Relaxed structures: Ru(0001) on LiAlO2(100) (γ-LiAlO2 structure)

The metal film is strained to fit the substrate, and the learned potential PET-MAD placed it. DFT then relaxed the substrate's upper half and the film's two nearest planes, with the rest of the film rigid.

The substrate's slab alone (24 Al, 24 Li and 48 O atoms), relaxed in r2SCAN+rVV10:
96
Lattice="5.1427 6.233 0 -10.2854 6.233 0 0 0 28.1316" pbc="T T F"
O -6.729 4.711 5.5
O -1.586 4.711 5.5
O 3.556 4.711 5.5
Li -3.371 4.626 5.553
Li 1.772 4.626 5.553
Li -3.371 10.859 5.553
O -1.681 1.395 5.662
O -6.823 7.629 5.662
O -1.681 7.629 5.662
Al -8.494 7.705 5.856
Al -3.351 7.705 5.856
Al 1.791 7.705 5.856
Li -0.928 3.12 5.992
O -9.425 6.294 5.994
O -4.283 6.294 5.994
O 0.86 6.294 5.994
Li -6.071 9.353 5.992
Li -0.928 9.353 5.992
Al -6.055 6.111 6.153
Al -0.912 6.111 6.153
Al 4.231 6.111 6.153
O -4.086 2.955 6.252
O 1.057 2.955 6.252
O -4.086 9.188 6.252
Al -4.287 3.137 8.02
Al 0.855 3.137 8.02
O -6.168 6.112 7.959
O -1.026 6.112 7.959
O 4.117 6.112 7.959
Al -4.287 9.37 8.02
Li -9.396 6.19 8.099
Li -4.253 6.19 8.099
Li 0.889 6.19 8.099
O -0.87 3.225 8.186
O -6.012 9.458 8.186
O -0.869 9.458 8.186
O -3.424 4.545 8.563
O 1.718 4.545 8.563
O -3.424 10.778 8.563
Li -1.613 1.558 8.671
Al -6.813 4.675 8.729
Al -1.671 4.675 8.729
Al 3.472 4.675 8.729
Li -6.755 7.791 8.671
Li -1.612 7.791 8.671
O -8.781 7.921 8.777
O -3.639 7.921 8.777
O 1.504 7.921 8.777
O -6.662 4.834 10.494
O -1.519 4.834 10.494
O 3.623 4.834 10.494
Al -8.601 7.85 10.54
Al -3.458 7.85 10.54
Al 1.685 7.85 10.54
Li -3.498 4.664 10.612
Li 1.645 4.664 10.612
Li -3.497 10.897 10.612
O -1.718 1.443 10.676
O -6.861 7.676 10.676
O -1.718 7.676 10.676
O -9.398 6.386 11.213
O -4.255 6.386 11.213
O 0.887 6.386 11.213
O -4.092 3.038 11.291
O 1.051 3.038 11.291
Al -6.081 6.257 11.303
Al -0.938 6.257 11.303
Al 4.205 6.257 11.303
O -4.092 9.271 11.291
Li -0.993 3.142 11.355
Li -6.136 9.375 11.355
Li -0.993 9.375 11.355
Al -4.263 3.119 13.096
Al 0.88 3.119 13.096
O -6.007 6.217 13.07
O -0.864 6.217 13.07
O 4.278 6.217 13.07
Al -9.37 6.259 13.132
Al -4.227 6.259 13.132
Al 0.915 6.259 13.132
Al -4.263 9.352 13.096
O -0.831 3.128 13.274
O -5.973 9.361 13.274
O -0.831 9.361 13.274
O -3.554 4.705 13.525
O 1.589 4.706 13.525
O -3.554 10.938 13.525
O -8.703 7.788 13.625
O -3.56 7.788 13.625
O 1.583 7.788 13.625
Li -1.688 1.608 13.717
Li -6.84 4.633 13.723
Li -1.697 4.633 13.723
Li 3.446 4.633 13.723
Li -6.831 7.841 13.717
Li -1.688 7.841 13.717

The strained film alone (60 Ru atoms), relaxed in r2SCAN+rVV10:
60
Lattice="5.1427 6.233 0 -10.2854 6.233 0 0 0 28.1316" pbc="T T F"
Ru 0.02 2.213 16.02
Ru -2.723 2.628 16.02
Ru 1.734 4.29 16.02
Ru -1.008 4.706 16.02
Ru -3.751 5.121 16.02
Ru -6.494 5.537 16.02
Ru -9.237 5.952 16.02
Ru 3.449 6.368 16.02
Ru 0.706 6.783 16.02
Ru -2.037 7.199 16.02
Ru -4.78 7.614 16.02
Ru -7.522 8.03 16.02
Ru -0.323 9.277 16.02
Ru -3.065 9.692 16.02
Ru -5.808 10.108 16.02
Ru -0.207 0.665 18.062
Ru 1.507 2.743 18.062
Ru -1.236 3.159 18.062
Ru -3.978 3.574 18.062
Ru 3.221 4.821 18.062
Ru 0.479 5.236 18.062
Ru -2.264 5.652 18.062
Ru -5.007 6.067 18.062
Ru -7.75 6.483 18.062
Ru 2.193 7.314 18.062
Ru -0.55 7.729 18.062
Ru -3.293 8.145 18.062
Ru -6.035 8.56 18.062
Ru -1.579 10.223 18.062
Ru -4.321 10.638 18.062
Ru 0.018 2.21 20.171
Ru -2.724 2.626 20.171
Ru 1.733 4.288 20.171
Ru -1.01 4.704 20.171
Ru -3.753 5.119 20.171
Ru -6.496 5.535 20.171
Ru -9.238 5.95 20.171
Ru 3.447 6.366 20.171
Ru 0.704 6.781 20.171
Ru -2.039 7.197 20.171
Ru -4.781 7.612 20.171
Ru -7.524 8.028 20.171
Ru -0.324 9.274 20.171
Ru -3.067 9.69 20.171
Ru -5.81 10.105 20.171
Ru -0.21 0.687 22.299
Ru 1.504 2.764 22.299
Ru -1.239 3.18 22.299
Ru -3.982 3.595 22.299
Ru 3.218 4.842 22.299
Ru 0.475 5.258 22.299
Ru -2.267 5.673 22.299
Ru -5.01 6.089 22.299
Ru -7.753 6.504 22.299
Ru 2.19 7.335 22.299
Ru -0.553 7.751 22.299
Ru -3.296 8.166 22.299
Ru -6.039 8.582 22.299
Ru -1.581 10.244 22.299
Ru -4.324 10.659 22.299
